Relaxed structures: SnSb2Te4 on PtTeS

In the stack, the two sheets are strained by up to about 3% to share a cell.

The stack (Pt4S4Sb6Sn3Te16), relaxed in r2SCAN+rVV10:
33
Lattice="7.4981 0 0 -3.749 6.4935 0 0 0 31.0035" pbc="T T F"
Te 1.877 1.086 6.995
Te 5.623 1.08 6.997
Te -0.004 4.327 6.988
Te 3.749 4.329 6.996
Pt 0.002 0.001 8.45
Pt -1.873 3.247 8.449
Pt 1.871 3.25 8.447
Pt -0.001 6.489 8.446
S 3.741 2.16 9.635
S -0.003 2.164 9.668
S -1.875 5.41 9.667
S 1.884 5.416 9.667
Te 0.309 0.166 12.931
Te 0.302 4.499 12.925
Te 4.07 2.341 12.96
Sb 5.313 0.167 14.596
Sb 1.552 2.334 14.597
Sb -2.186 4.502 14.594
Te 2.808 0.172 16.587
Te -0.937 2.332 16.586
Te 2.809 4.501 16.587
Sn 0.31 0.17 18.467
Sn 4.057 2.334 18.467
Sn 0.31 4.498 18.468
Te 5.308 0.171 20.371
Te 1.562 2.335 20.37
Te -2.19 4.498 20.371
Sb 2.81 0.17 22.346
Sb -0.94 2.335 22.347
Sb 2.81 4.499 22.346
Te 0.309 0.171 24.001
Te 4.06 2.335 24.003
Te 0.31 4.498 24.001
